Relaxed structures from a DFT study of these cases:
- MoO2Cl2 adsorbed on a full inhibitor layer of ethanol (bound by EtOH → C2H5O* + ½ H2; 4.2 per nm²) on bare Pt(111)
- the reaction [C2H4O]H* + MoO2Cl2 → [C2H4O]MoO2Cl* + HCl at a full inhibitor layer of ethanol (bound by EtOH → C2H5O* + ½ H2; 4.2 per nm²) on bare Pt(111)
- the reaction MoO2Cl2 → MoO2Cl* + Cl* at a full inhibitor layer of ethanol (bound by EtOH → C2H5O* + ½ H2; 4.2 per nm²) on bare Pt(111)
- MoO2Cl2 adsorbed on a full inhibitor layer of ethanol (bound by EtOH → C2H5O* + ½ H2; 4.2 per nm²), less one molecule per cell, on bare Pt(111)
- the reaction MoO2Cl2 → MoO2Cl* + Cl* at a full inhibitor layer of ethanol (bound by EtOH → C2H5O* + ½ H2; 4.2 per nm²), less one molecule per cell, on bare Pt(111)
- the reaction [C2H4O]H* + MoO2Cl2 → [C2H4O]MoO2Cl* + HCl at a full inhibitor layer of ethanol (bound by EtOH → C2H5O* + ½ H2; 4.2 per nm²), less one molecule per cell, on bare Pt(111)

They can include metastable forms and reference structures, such as a clean host or a free molecule. Learned potentials proposed many of the starting structures, and made any amorphous part.

A slab (C12Cl2H30MoO8Pt100), relaxed in r2SCAN+rVV10 with the first 50 atoms held:
153
Lattice="13.878 0 0 -6.939 12.0187 0 0 0 25" pbc="T T F"
Pt 0 1.602 6
Pt 2.776 1.602 6
Pt 5.551 1.602 6
Pt 8.327 1.602 6
Pt 11.102 1.602 6
Pt -1.388 4.006 6
Pt 1.388 4.006 6
Pt 4.163 4.006 6
Pt 6.939 4.006 6
Pt 9.715 4.006 6
Pt -2.776 6.41 6
Pt 0 6.41 6
Pt 2.776 6.41 6
Pt 5.551 6.41 6
Pt 8.327 6.41 6
Pt -4.163 8.814 6
Pt -1.388 8.814 6
Pt 1.388 8.814 6
Pt 4.163 8.814 6
Pt 6.939 8.814 6
Pt -5.551 11.217 6
Pt -2.776 11.217 6
Pt 0 11.217 6
Pt 2.776 11.217 6
Pt 5.551 11.217 6
Pt 1.388 0.801 8.266
Pt 4.163 0.801 8.266
Pt 6.939 0.801 8.266
Pt 9.715 0.801 8.266
Pt 12.49 0.801 8.266
Pt 0 3.205 8.266
Pt 2.776 3.205 8.266
Pt 5.551 3.205 8.266
Pt 8.327 3.205 8.266
Pt 11.102 3.205 8.266
Pt -1.388 5.609 8.266
Pt 1.388 5.609 8.266
Pt 4.163 5.609 8.266
Pt 6.939 5.609 8.266
Pt 9.715 5.609 8.266
Pt -2.776 8.012 8.266
Pt 0 8.012 8.266
Pt 2.776 8.012 8.266
Pt 5.551 8.012 8.266
Pt 8.327 8.012 8.266
Pt -4.163 10.416 8.266
Pt -1.388 10.416 8.266
Pt 1.388 10.416 8.266
Pt 4.163 10.416 8.266
Pt 6.939 10.416 8.266
Pt 0.015 0.013 10.518
Pt 5.539 0.019 10.517
Pt -1.36 2.387 10.543
Pt 1.38 2.395 10.537
Pt 4.166 2.397 10.538
Pt 6.919 2.387 10.521
Pt 9.727 2.417 10.516
Pt -0.002 4.797 10.504
Pt 5.553 4.795 10.494
Pt 8.342 4.787 10.531
Pt 11.096 4.787 10.535
Pt -4.156 7.2 10.505
Pt -1.38 7.217 10.541
Pt 1.405 7.179 10.528
Pt 4.148 7.18 10.52
Pt 6.941 7.212 10.523
Pt -2.759 9.594 10.54
Pt -0.018 9.596 10.509
Pt 2.779 9.616 10.493
Pt 5.586 9.604 10.513
Pt 8.325 9.59 10.534
Pt -4.158 12.008 10.494
Pt 1.401 12.009 10.502
Pt 4.164 12.009 10.518
Pt 2.775 4.809 10.554
Pt 8.323 1.609 12.737
Pt 1.379 8.78 12.726
Pt 4.199 8.787 12.709
Pt -0.018 11.209 12.726
Pt 2.77 1.589 12.775
Pt 11.109 1.603 12.786
Pt -1.386 3.994 12.785
Pt 1.395 3.978 12.8
Pt 4.158 3.979 12.795
Pt 6.92 3.999 12.769
Pt -2.779 6.384 12.787
Pt -0.008 6.368 12.78
Pt 5.569 6.373 12.765
Pt 8.337 6.399 12.771
Pt -4.144 8.781 12.797
Pt -5.52 11.181 12.761
Pt -2.784 11.189 12.772
Pt 2.782 11.195 12.838
Pt 5.584 11.194 12.755
Pt -0.007 1.561 13.009
Pt 5.554 1.569 13
Pt 9.689 3.989 13.001
Pt 2.784 6.416 13.019
Pt -1.36 8.794 13.019
Pt 6.948 8.785 13.001
H 9.873 1.908 15.048
C -0.047 1.236 15.061
C 5.707 1.45 15.079
C 9.6 3.824 15.076
C 2.73 6.679 15.051
C 6.754 8.655 15.066
C -1.18 8.936 15.076
H 6.736 7.578 15.247
H 0.079 10.434 15.212
H 12.014 0.554 15.269
H 0.941 0.825 15.284
H 7.552 0.902 15.342
H 6.05 2.46 15.33
H 10.648 4.023 15.332
H 3.831 8.384 15.279
H -1.937 9.683 15.34
H 4.067 0.1 15.449
O 12.915 0.213 15.399
H 7.629 4.618 15.434
H 1.708 6.454 15.357
O 2.889 8.098 15.388
O 0.102 9.482 15.436
Cl 2.733 11.094 15.392
O 6.671 0.507 15.455
H 3.628 1.816 15.475
O 9.235 2.522 15.456
H 8.933 5.818 15.502
H 4.763 6.115 15.534
H -0.663 6.884 15.512
H -2.393 7.25 15.527
H -5.035 8.88 15.506
O 5.5 9.138 15.487
H 5.525 10.111 15.495
H -1.291 2.928 15.57
H 0.442 3.261 15.591
H 3.583 4.806 15.619
H -5.941 10.397 15.56
C 4.405 1.097 15.746
C 8.663 4.789 15.748
C -0.314 2.509 15.826
C 3.738 5.867 15.824
C -1.406 7.636 15.79
C 7.891 9.331 15.793
H 4.549 1.108 16.833
H 8.726 4.65 16.834
H -0.294 2.295 16.901
H 3.612 6.052 16.898
H -1.352 7.791 16.873
H 7.744 9.213 16.873
Mo 1.915 9.19 16.997
O 1.184 7.722 17.39
O 3.336 9.218 17.886
Cl 0.701 10.74 18.166

A slab (C12H30O6Pt100), relaxed in r2SCAN+rVV10 with the first 50 atoms held:
148
Lattice="13.878 0 0 -6.939 12.0187 0 0 0 25" pbc="T T F"
Pt 0 1.602 6
Pt 2.776 1.602 6
Pt 5.551 1.602 6
Pt 8.327 1.602 6
Pt 11.102 1.602 6
Pt -1.388 4.006 6
Pt 1.388 4.006 6
Pt 4.163 4.006 6
Pt 6.939 4.006 6
Pt 9.715 4.006 6
Pt -2.776 6.41 6
Pt 0 6.41 6
Pt 2.776 6.41 6
Pt 5.551 6.41 6
Pt 8.327 6.41 6
Pt -4.163 8.814 6
Pt -1.388 8.814 6
Pt 1.388 8.814 6
Pt 4.163 8.814 6
Pt 6.939 8.814 6
Pt -5.551 11.217 6
Pt -2.776 11.217 6
Pt 0 11.217 6
Pt 2.776 11.217 6
Pt 5.551 11.217 6
Pt 1.388 0.801 8.266
Pt 4.163 0.801 8.266
Pt 6.939 0.801 8.266
Pt 9.715 0.801 8.266
Pt 12.49 0.801 8.266
Pt 0 3.205 8.266
Pt 2.776 3.205 8.266
Pt 5.551 3.205 8.266
Pt 8.327 3.205 8.266
Pt 11.102 3.205 8.266
Pt -1.388 5.609 8.266
Pt 1.388 5.609 8.266
Pt 4.163 5.609 8.266
Pt 6.939 5.609 8.266
Pt 9.715 5.609 8.266
Pt -2.776 8.012 8.266
Pt 0 8.012 8.266
Pt 2.776 8.012 8.266
Pt 5.551 8.012 8.266
Pt 8.327 8.012 8.266
Pt -4.163 10.416 8.266
Pt -1.388 10.416 8.266
Pt 1.388 10.416 8.266
Pt 4.163 10.416 8.266
Pt 6.939 10.416 8.266
Pt 0.009 0.016 10.524
Pt 5.547 0.016 10.533
Pt 11.11 0.003 10.495
Pt 1.374 2.398 10.534
Pt 4.168 2.396 10.53
Pt 6.919 2.391 10.529
Pt 9.726 2.418 10.52
Pt -0.009 4.807 10.507
Pt 2.771 4.811 10.534
Pt 5.554 4.804 10.492
Pt 8.343 4.79 10.532
Pt 11.093 4.79 10.538
Pt -4.156 7.203 10.502
Pt -1.379 7.22 10.539
Pt 1.404 7.19 10.547
Pt 4.146 7.192 10.531
Pt 6.94 7.218 10.525
Pt -2.759 9.601 10.53
Pt -0.012 9.592 10.526
Pt 2.776 9.607 10.493
Pt 5.573 9.602 10.523
Pt 8.316 9.597 10.529
Pt -4.161 12.009 10.492
Pt 1.386 12.014 10.487
Pt -1.365 2.394 10.557
Pt 8.324 1.592 12.745
Pt 2.763 1.599 12.767
Pt 11.099 1.589 12.803
Pt -1.391 4.003 12.789
Pt 1.392 3.997 12.791
Pt 4.152 3.993 12.774
Pt 6.92 4.005 12.765
Pt -2.777 6.398 12.785
Pt -0.004 6.394 12.792
Pt 5.56 6.394 12.766
Pt 8.331 6.407 12.77
Pt -4.151 8.793 12.775
Pt 1.388 8.804 12.785
Pt 4.163 8.806 12.758
Pt -5.535 11.193 12.759
Pt -2.783 11.204 12.77
Pt 0.005 11.207 12.757
Pt 2.778 11.211 12.768
Pt 5.55 11.2 12.755
Pt -0.007 1.57 13.01
Pt 5.547 1.582 13.001
Pt 9.687 3.992 13
Pt 2.789 6.417 13.015
Pt -1.376 8.816 13.019
Pt 6.938 8.799 13.003
H 9.889 1.923 14.979
H 12.02 0.628 15.128
C -0.029 1.272 15.062
C 5.635 1.573 15.084
C 9.609 3.83 15.074
C 2.81 6.583 15.108
C 6.822 8.694 15.076
C -1.43 9.019 15.116
H -2.379 9.56 15.229
H 0.94 0.825 15.294
H 7.498 1.098 15.335
H 5.913 2.613 15.294
H 10.653 4.051 15.327
H 1.786 6.282 15.342
H 6.764 7.619 15.263
O 12.887 0.295 15.424
H 3.53 1.848 15.418
H 3.677 4.638 15.449
H 7.625 4.585 15.44
H -2.27 7.061 15.433
H -4.94 8.822 15.435
H -0.478 10.699 15.394
H 4.057 0.159 15.483
O 6.632 0.703 15.54
O 9.277 2.517 15.459
H 8.906 5.809 15.507
H 4.854 5.958 15.458
O 2.936 7.904 15.486
H 3.868 8.191 15.458
O 5.612 9.236 15.53
H 5.675 10.207 15.486
H -5.77 10.381 15.518
H -1.195 3.026 15.556
H 0.551 3.279 15.57
H -0.506 7.14 15.599
O -0.359 9.747 15.574
C 4.336 1.185 15.739
C 3.836 5.677 15.748
C -0.238 2.565 15.814
C 8.656 4.775 15.752
C -1.44 7.673 15.79
C 8.018 9.317 15.757
H 4.452 1.254 16.828
H 8.724 4.636 16.838
H 3.745 5.759 16.838
H 7.908 9.207 16.842
H -0.225 2.36 16.891
H -1.536 7.823 16.871

A slab (C12Cl2H30MoO8Pt100), relaxed in r2SCAN+rVV10 with the first 50 atoms held:
153
Lattice="13.878 0 0 -6.939 12.0187 0 0 0 25" pbc="T T F"
Pt 0 1.602 6
Pt 2.776 1.602 6
Pt 5.551 1.602 6
Pt 8.327 1.602 6
Pt 11.102 1.602 6
Pt -1.388 4.006 6
Pt 1.388 4.006 6
Pt 4.163 4.006 6
Pt 6.939 4.006 6
Pt 9.715 4.006 6
Pt -2.776 6.41 6
Pt 0 6.41 6
Pt 2.776 6.41 6
Pt 5.551 6.41 6
Pt 8.327 6.41 6
Pt -4.163 8.814 6
Pt -1.388 8.814 6
Pt 1.388 8.814 6
Pt 4.163 8.814 6
Pt 6.939 8.814 6
Pt -5.551 11.217 6
Pt -2.776 11.217 6
Pt 0 11.217 6
Pt 2.776 11.217 6
Pt 5.551 11.217 6
Pt 1.388 0.801 8.266
Pt 4.163 0.801 8.266
Pt 6.939 0.801 8.266
Pt 9.715 0.801 8.266
Pt 12.49 0.801 8.266
Pt 0 3.205 8.266
Pt 2.776 3.205 8.266
Pt 5.551 3.205 8.266
Pt 8.327 3.205 8.266
Pt 11.102 3.205 8.266
Pt -1.388 5.609 8.266
Pt 1.388 5.609 8.266
Pt 4.163 5.609 8.266
Pt 6.939 5.609 8.266
Pt 9.715 5.609 8.266
Pt -2.776 8.012 8.266
Pt 0 8.012 8.266
Pt 2.776 8.012 8.266
Pt 5.551 8.012 8.266
Pt 8.327 8.012 8.266
Pt -4.163 10.416 8.266
Pt -1.388 10.416 8.266
Pt 1.388 10.416 8.266
Pt 4.163 10.416 8.266
Pt 6.939 10.416 8.266
Pt 0.008 0.03 10.538
Pt 5.566 0.006 10.538
Pt 1.378 2.407 10.528
Pt 4.173 2.389 10.515
Pt 9.72 2.411 10.532
Pt 0.006 4.828 10.497
Pt 2.776 4.832 10.517
Pt 5.563 4.796 10.478
Pt 8.342 4.787 10.517
Pt 11.105 4.784 10.507
Pt -4.157 7.213 10.475
Pt -1.352 7.228 10.524
Pt 4.15 7.205 10.533
Pt 6.94 7.232 10.508
Pt -2.728 9.607 10.516
Pt 5.564 9.601 10.534
Pt 8.311 9.626 10.51
Pt -4.154 12.011 10.495
Pt 1.39 12.005 10.514
Pt 4.162 12.006 10.5
Pt -1.368 2.384 10.56
Pt 6.935 2.374 10.559
Pt 1.427 7.228 10.601
Pt 0.011 9.57 10.589
Pt 2.759 9.613 10.564
Pt 8.219 1.666 12.749
Pt 11.219 1.672 12.737
Pt 4.174 3.984 12.745
Pt -2.755 6.418 12.711
Pt 5.583 6.394 12.746
Pt 8.34 6.412 12.746
Pt -4.172 8.82 12.719
Pt 2.774 1.608 12.77
Pt 1.425 4.014 12.772
Pt 6.922 4.049 12.78
Pt -1.336 4.061 12.778
Pt 0.033 6.407 12.803
Pt 4.232 8.767 12.803
Pt 2.802 11.076 12.774
Pt -5.526 11.224 12.785
Pt -2.789 11.205 12.777
Pt -0.046 11.169 12.764
Pt 5.609 11.201 12.761
Pt 5.501 1.592 13.035
Pt 9.727 4.064 12.969
Pt 2.836 6.369 13.032
Pt 6.98 8.808 13.004
Pt 0.053 1.624 13.062
Pt -1.435 8.779 13.093
Pt 1.393 8.755 13.068
Cl 9.727 0.813 14.499
C 9.924 4.364 15.043
H -3.221 8.698 14.956
C 0.046 1.609 15.149
C 5.478 1.731 15.137
H 9.949 5.455 15.096
C 2.986 6.349 15.1
H 6.378 6.85 15.098
H 8.184 8.12 15.138
C 7.195 8.588 15.063
C -2.131 8.654 15.095
H -2.157 6.509 15.213
H 0.699 0.751 15.346
H 3.354 1.433 15.346
H 5.436 2.816 15.269
H 12.336 0.505 15.353
H 1.563 3.102 15.411
H 3.438 4.276 15.418
H 4.869 5.303 15.392
H 1.943 6.266 15.411
Mo 1.831 9.414 15.434
H 11.226 2.963 15.521
H -0.096 3.723 15.547
O 11.175 3.933 15.456
H 7.833 4.272 15.493
O 3.414 7.62 15.537
H 4.391 7.729 15.479
H -5.896 10.508 15.528
O 0.761 10.762 15.546
H 6.783 0.346 15.61
O 6.689 1.319 15.629
O 12.638 1.38 15.643
O 6.227 7.693 15.565
H 6.207 10.41 15.64
H -2.627 11.971 15.557
C 4.289 1.028 15.744
C 3.825 5.254 15.711
H 8.653 2.743 15.78
C 0.559 2.878 15.773
C 8.767 3.822 15.842
H -0.652 7.22 15.797
C -1.729 7.357 15.752
O -1.8 9.798 15.776
C 7.14 9.879 15.825
H -0.841 9.854 15.932
O 1.061 8.277 16.415
Cl 3.685 10.334 16.49
H 4.313 1.191 16.829
H 3.783 5.342 16.803
H -2.119 7.358 16.777
H 0.593 2.748 16.861
H 8.922 4.097 16.892
H 7.209 9.669 16.899

A slab (C12Cl2H30MoO8Pt100), relaxed in r2SCAN+rVV10 with the first 50 atoms held:
153
Lattice="13.878 0 0 -6.939 12.0187 0 0 0 25" pbc="T T F"
Pt 0 1.602 6
Pt 2.776 1.602 6
Pt 5.551 1.602 6
Pt 8.327 1.602 6
Pt 11.102 1.602 6
Pt -1.388 4.006 6
Pt 1.388 4.006 6
Pt 4.163 4.006 6
Pt 6.939 4.006 6
Pt 9.715 4.006 6
Pt -2.776 6.41 6
Pt 0 6.41 6
Pt 2.776 6.41 6
Pt 5.551 6.41 6
Pt 8.327 6.41 6
Pt -4.163 8.814 6
Pt -1.388 8.814 6
Pt 1.388 8.814 6
Pt 4.163 8.814 6
Pt 6.939 8.814 6
Pt -5.551 11.217 6
Pt -2.776 11.217 6
Pt 0 11.217 6
Pt 2.776 11.217 6
Pt 5.551 11.217 6
Pt 1.388 0.801 8.266
Pt 4.163 0.801 8.266
Pt 6.939 0.801 8.266
Pt 9.715 0.801 8.266
Pt 12.49 0.801 8.266
Pt 0 3.205 8.266
Pt 2.776 3.205 8.266
Pt 5.551 3.205 8.266
Pt 8.327 3.205 8.266
Pt 11.102 3.205 8.266
Pt -1.388 5.609 8.266
Pt 1.388 5.609 8.266
Pt 4.163 5.609 8.266
Pt 6.939 5.609 8.266
Pt 9.715 5.609 8.266
Pt -2.776 8.012 8.266
Pt 0 8.012 8.266
Pt 2.776 8.012 8.266
Pt 5.551 8.012 8.266
Pt 8.327 8.012 8.266
Pt -4.163 10.416 8.266
Pt -1.388 10.416 8.266
Pt 1.388 10.416 8.266
Pt 4.163 10.416 8.266
Pt 6.939 10.416 8.266
Pt 0.01 0.028 10.54
Pt 5.564 0.002 10.544
Pt 1.38 2.405 10.529
Pt 4.176 2.39 10.52
Pt 9.717 2.408 10.537
Pt 0.007 4.825 10.495
Pt 2.777 4.832 10.521
Pt 5.561 4.803 10.485
Pt 8.338 4.789 10.522
Pt 11.102 4.784 10.508
Pt -4.161 7.212 10.476
Pt -1.357 7.23 10.526
Pt 4.15 7.204 10.543
Pt 6.935 7.234 10.518
Pt -2.737 9.603 10.528
Pt 5.567 9.602 10.541
Pt 8.309 9.621 10.519
Pt -4.151 12.009 10.496
Pt 1.389 12.004 10.522
Pt 4.167 12.005 10.503
Pt -1.369 2.384 10.559
Pt 6.931 2.375 10.563
Pt 1.423 7.229 10.594
Pt 0.003 9.577 10.591
Pt 2.76 9.612 10.562
Pt 11.227 1.679 12.737
Pt -2.766 6.414 12.712
Pt -4.175 8.814 12.74
Pt 2.775 1.608 12.776
Pt 8.211 1.672 12.755
Pt 1.424 4.011 12.776
Pt 4.171 3.985 12.757
Pt -1.338 4.061 12.778
Pt 6.91 4.053 12.785
Pt 0.027 6.402 12.796
Pt 5.577 6.403 12.771
Pt 8.33 6.417 12.752
Pt 4.229 8.768 12.808
Pt 2.811 11.079 12.771
Pt -5.527 11.224 12.782
Pt -2.795 11.193 12.789
Pt -0.058 11.175 12.78
Pt 5.613 11.199 12.777
Pt 9.718 4.068 12.977
Pt 2.821 6.369 13.04
Pt 1.383 8.756 13.043
Pt 6.974 8.808 13.047
Pt 0.057 1.626 13.066
Pt 5.493 1.587 13.053
Pt -1.437 8.765 13.123
Cl 9.75 0.851 14.487
H -3.141 8.651 15.021
C 9.891 4.359 15.054
H 9.916 5.449 15.109
C 2.895 6.343 15.108
H -2.186 6.379 15.137
C -2.058 8.531 15.149
C 7.132 8.606 15.116
C 0.069 1.61 15.152
C 5.437 1.679 15.159
H 7.685 7.666 15.21
H 12.368 0.488 15.319
H 0.748 0.769 15.339
H 3.342 1.2 15.341
H 5.313 2.754 15.311
H 1.562 3.123 15.423
H 3.471 4.29 15.393
H 1.85 6.235 15.405
Mo 1.821 9.461 15.385
H -5.056 9.941 15.354
O 0.859 10.878 15.428
H 11.188 2.957 15.535
O 11.139 3.927 15.479
H 7.797 4.273 15.495
H 4.825 5.428 15.459
H 4.274 7.718 15.454
H -2.514 11.822 15.547
H 6.821 0.378 15.616
H -0.107 3.72 15.556
O 3.3 7.621 15.563
C 4.304 0.872 15.744
O 6.669 1.343 15.655
O 12.672 1.346 15.656
C 3.774 5.284 15.728
H -0.632 6.989 15.698
C -1.705 7.174 15.707
O 5.884 8.388 15.708
H 7.252 10.677 15.689
H 8.616 2.743 15.788
C 0.56 2.885 15.781
C 8.728 3.821 15.847
C 7.838 9.759 15.789
H 5.463 9.247 15.898
O -1.623 9.584 15.907
H -0.746 9.359 16.264
O 0.932 8.413 16.387
Cl 3.691 10.392 16.493
H -2.056 7.123 16.746
H 4.305 1.021 16.831
H 3.678 5.338 16.819
H 0.593 2.752 16.869
H 8.88 4.099 16.897
H 7.951 9.534 16.856

A slab (C12Cl2H30MoO8Pt100), relaxed in r2SCAN+rVV10 with the first 50 atoms held:
153
Lattice="13.878 0 0 -6.939 12.0187 0 0 0 25" pbc="T T F"
Pt 0 1.602 6
Pt 2.776 1.602 6
Pt 5.551 1.602 6
Pt 8.327 1.602 6
Pt 11.102 1.602 6
Pt -1.388 4.006 6
Pt 1.388 4.006 6
Pt 4.163 4.006 6
Pt 6.939 4.006 6
Pt 9.715 4.006 6
Pt -2.776 6.41 6
Pt 0 6.41 6
Pt 2.776 6.41 6
Pt 5.551 6.41 6
Pt 8.327 6.41 6
Pt -4.163 8.814 6
Pt -1.388 8.814 6
Pt 1.388 8.814 6
Pt 4.163 8.814 6
Pt 6.939 8.814 6
Pt -5.551 11.217 6
Pt -2.776 11.217 6
Pt 0 11.217 6
Pt 2.776 11.217 6
Pt 5.551 11.217 6
Pt 1.388 0.801 8.266
Pt 4.163 0.801 8.266
Pt 6.939 0.801 8.266
Pt 9.715 0.801 8.266
Pt 12.49 0.801 8.266
Pt 0 3.205 8.266
Pt 2.776 3.205 8.266
Pt 5.551 3.205 8.266
Pt 8.327 3.205 8.266
Pt 11.102 3.205 8.266
Pt -1.388 5.609 8.266
Pt 1.388 5.609 8.266
Pt 4.163 5.609 8.266
Pt 6.939 5.609 8.266
Pt 9.715 5.609 8.266
Pt -2.776 8.012 8.266
Pt 0 8.012 8.266
Pt 2.776 8.012 8.266
Pt 5.551 8.012 8.266
Pt 8.327 8.012 8.266
Pt -4.163 10.416 8.266
Pt -1.388 10.416 8.266
Pt 1.388 10.416 8.266
Pt 4.163 10.416 8.266
Pt 6.939 10.416 8.266
Pt 0.02 0.015 10.518
Pt 5.543 0.029 10.534
Pt 11.103 0.003 10.526
Pt -1.362 2.394 10.544
Pt 1.374 2.397 10.541
Pt 4.157 2.404 10.523
Pt 6.926 2.394 10.51
Pt 9.727 2.427 10.522
Pt -0.011 4.804 10.499
Pt 2.764 4.819 10.533
Pt 5.564 4.798 10.505
Pt 11.088 4.8 10.532
Pt -4.157 7.211 10.503
Pt -1.383 7.236 10.541
Pt 1.4 7.178 10.514
Pt 4.145 7.189 10.522
Pt 6.942 7.219 10.522
Pt -0.022 9.615 10.505
Pt 2.801 9.633 10.483
Pt 5.588 9.611 10.518
Pt 8.329 9.596 10.54
Pt -4.152 12.012 10.499
Pt 1.401 12.009 10.505
Pt 8.329 4.785 10.572
Pt -2.752 9.61 10.56
Pt 8.346 1.605 12.727
Pt 4.116 4.017 12.748
Pt 1.403 8.809 12.655
Pt 4.193 8.804 12.726
Pt 2.761 1.601 12.784
Pt 11.114 1.629 12.786
Pt -1.378 4.014 12.786
Pt 1.379 3.99 12.799
Pt 6.937 4.011 12.822
Pt -2.769 6.41 12.785
Pt -0.006 6.385 12.773
Pt 5.562 6.402 12.759
Pt 8.345 6.432 12.775
Pt -4.133 8.806 12.806
Pt -5.509 11.195 12.767
Pt -2.775 11.222 12.803
Pt -0.019 11.234 12.751
Pt 5.59 11.209 12.754
Pt 5.549 1.621 12.944
Pt 2.782 11.213 12.858
Pt -0.009 1.572 13.013
Pt 9.724 4.014 13.027
Pt 2.777 6.436 13.031
Pt 6.939 8.802 13.008
Pt -1.346 8.815 13.056
H 0.874 8.825 14.542
C 5.689 2.156 14.937
O 6.534 3.294 15.042
C -0.076 1.201 15.059
C 9.775 3.961 15.095
C 2.709 6.578 15.073
C 6.697 8.644 15.064
C -1.05 8.907 15.097
H 9.49 2.018 15.179
H 4.68 2.503 15.174
H 6.715 7.565 15.238
H 11.965 0.556 15.28
H 0.902 0.763 15.272
H 7.454 2.998 15.278
H 10.848 3.881 15.296
H 1.677 6.362 15.35
Cl 2.685 11.164 15.264
O 12.863 0.193 15.366
H 3.842 8.275 15.438
O 0.375 8.703 15.413
H -1.285 9.937 15.376
H 7.112 0.628 15.531
H 3.49 4.651 15.542
H 8.12 5.284 15.532
H 4.722 5.913 15.532
H 9.708 6.067 15.469
O 2.901 7.967 15.538
H -5.114 8.961 15.525
O 5.413 9.07 15.474
H 5.384 10.042 15.488
O 9.112 2.812 15.598
H -1.273 2.916 15.599
H 0.469 3.195 15.644
H -1.607 6.886 15.594
H 7.786 10.429 15.613
H 5.41 0.212 15.769
C 6.136 1.025 15.822
C 9.179 5.165 15.776
C 3.687 5.693 15.805
H -2.903 8.089 15.751
C 7.791 9.357 15.819
C -0.312 2.461 15.853
C -1.837 7.91 15.898
H 6.197 1.369 16.861
H -0.31 2.219 16.922
H 9.273 5.046 16.862
H 3.562 5.819 16.887
H 7.644 9.205 16.895
H -1.604 8.024 16.964
Mo 1.786 8.953 17.069
O 3.218 9.485 17.773
O 1.389 7.535 17.875
Cl 0.263 10.459 17.875

A slab (C12H30O6Pt100), relaxed in r2SCAN+rVV10 with the first 50 atoms held:
148
Lattice="13.878 0 0 -6.939 12.0187 0 0 0 25" pbc="T T F"
Pt 0 1.602 6
Pt 2.776 1.602 6
Pt 5.551 1.602 6
Pt 8.327 1.602 6
Pt 11.102 1.602 6
Pt -1.388 4.006 6
Pt 1.388 4.006 6
Pt 4.163 4.006 6
Pt 6.939 4.006 6
Pt 9.715 4.006 6
Pt -2.776 6.41 6
Pt 0 6.41 6
Pt 2.776 6.41 6
Pt 5.551 6.41 6
Pt 8.327 6.41 6
Pt -4.163 8.814 6
Pt -1.388 8.814 6
Pt 1.388 8.814 6
Pt 4.163 8.814 6
Pt 6.939 8.814 6
Pt -5.551 11.217 6
Pt -2.776 11.217 6
Pt 0 11.217 6
Pt 2.776 11.217 6
Pt 5.551 11.217 6
Pt 1.388 0.801 8.266
Pt 4.163 0.801 8.266
Pt 6.939 0.801 8.266
Pt 9.715 0.801 8.266
Pt 12.49 0.801 8.266
Pt 0 3.205 8.266
Pt 2.776 3.205 8.266
Pt 5.551 3.205 8.266
Pt 8.327 3.205 8.266
Pt 11.102 3.205 8.266
Pt -1.388 5.609 8.266
Pt 1.388 5.609 8.266
Pt 4.163 5.609 8.266
Pt 6.939 5.609 8.266
Pt 9.715 5.609 8.266
Pt -2.776 8.012 8.266
Pt 0 8.012 8.266
Pt 2.776 8.012 8.266
Pt 5.551 8.012 8.266
Pt 8.327 8.012 8.266
Pt -4.163 10.416 8.266
Pt -1.388 10.416 8.266
Pt 1.388 10.416 8.266
Pt 4.163 10.416 8.266
Pt 6.939 10.416 8.266
Pt 0.008 0.016 10.525
Pt 5.544 0.024 10.53
Pt 8.323 0 10.486
Pt -1.359 2.397 10.544
Pt 1.38 2.399 10.535
Pt 4.167 2.405 10.544
Pt 6.917 2.396 10.533
Pt 9.723 2.419 10.517
Pt -0.006 4.809 10.503
Pt 2.777 4.819 10.549
Pt 5.556 4.803 10.5
Pt 8.342 4.791 10.539
Pt 11.093 4.79 10.537
Pt -4.159 7.202 10.503
Pt -1.383 7.223 10.538
Pt 1.4 7.193 10.54
Pt 4.15 7.187 10.53
Pt 6.943 7.22 10.532
Pt -2.76 9.605 10.53
Pt -0.019 9.6 10.52
Pt 2.774 9.604 10.49
Pt 5.572 9.594 10.518
Pt 8.317 9.602 10.527
Pt -4.16 12.015 10.495
Pt 4.168 12.016 10.484
Pt 4.165 8.814 12.747
Pt 5.548 11.2 12.744
Pt 2.762 1.609 12.78
Pt 8.325 1.597 12.751
Pt 11.107 1.586 12.763
Pt -1.388 4.003 12.788
Pt 1.389 3.997 12.781
Pt 4.157 4.006 12.803
Pt 6.925 4.009 12.779
Pt -2.779 6.395 12.785
Pt -0.007 6.397 12.785
Pt 5.568 6.393 12.771
Pt 8.333 6.41 12.781
Pt -4.149 8.797 12.771
Pt 1.379 8.822 12.77
Pt -5.535 11.209 12.761
Pt -2.785 11.21 12.77
Pt -0.003 11.214 12.752
Pt 2.773 11.214 12.761
Pt -0.024 1.571 13.026
Pt 5.55 1.585 13.014
Pt 9.699 3.98 13.008
Pt 2.769 6.443 13.016
Pt -1.378 8.814 13.016
Pt 6.947 8.819 13.006
C -0.094 1.317 15.112
C 5.675 1.522 15.094
C 9.674 3.769 15.083
C 2.792 6.772 15.069
C 6.883 8.886 15.088
C -1.383 8.973 15.11
H 10.102 1.878 15.17
H 4.709 6.592 15.238
H 2.088 7.592 15.236
H 0.785 0.679 15.266
H 7.548 1.07 15.319
H 5.942 2.561 15.323
H 10.716 4.004 15.326
H 6.705 7.832 15.332
H -2.28 9.589 15.256
H -2.386 7.098 15.436
H -4.872 8.786 15.412
H 4.994 9.181 15.376
H -5.525 10.43 15.431
H -0.296 10.565 15.379
H 5.744 11.743 15.361
H 4.118 0.08 15.477
O 6.69 0.655 15.518
O 12.622 0.685 15.527
H 3.57 1.764 15.453
O 9.37 2.451 15.462
H 0.956 3.135 15.523
H 7.675 4.476 15.465
H 8.921 5.732 15.513
H -0.62 7.005 15.54
O 4.048 7.264 15.481
O 5.818 9.678 15.531
H -0.808 3.3 15.567
H 3.049 4.687 15.599
H 1.371 5.251 15.559
O -0.245 9.61 15.567
C 8.152 9.394 15.721
C 4.387 1.104 15.754
C 0.03 2.641 15.814
C 8.704 4.693 15.768
C 2.39 5.531 15.826
C -1.49 7.625 15.772
H 4.511 1.152 16.843
H 8.049 9.349 16.811
H 0.033 2.47 16.897
H 8.786 4.56 16.853
H 2.435 5.74 16.901
H -1.537 7.767 16.858
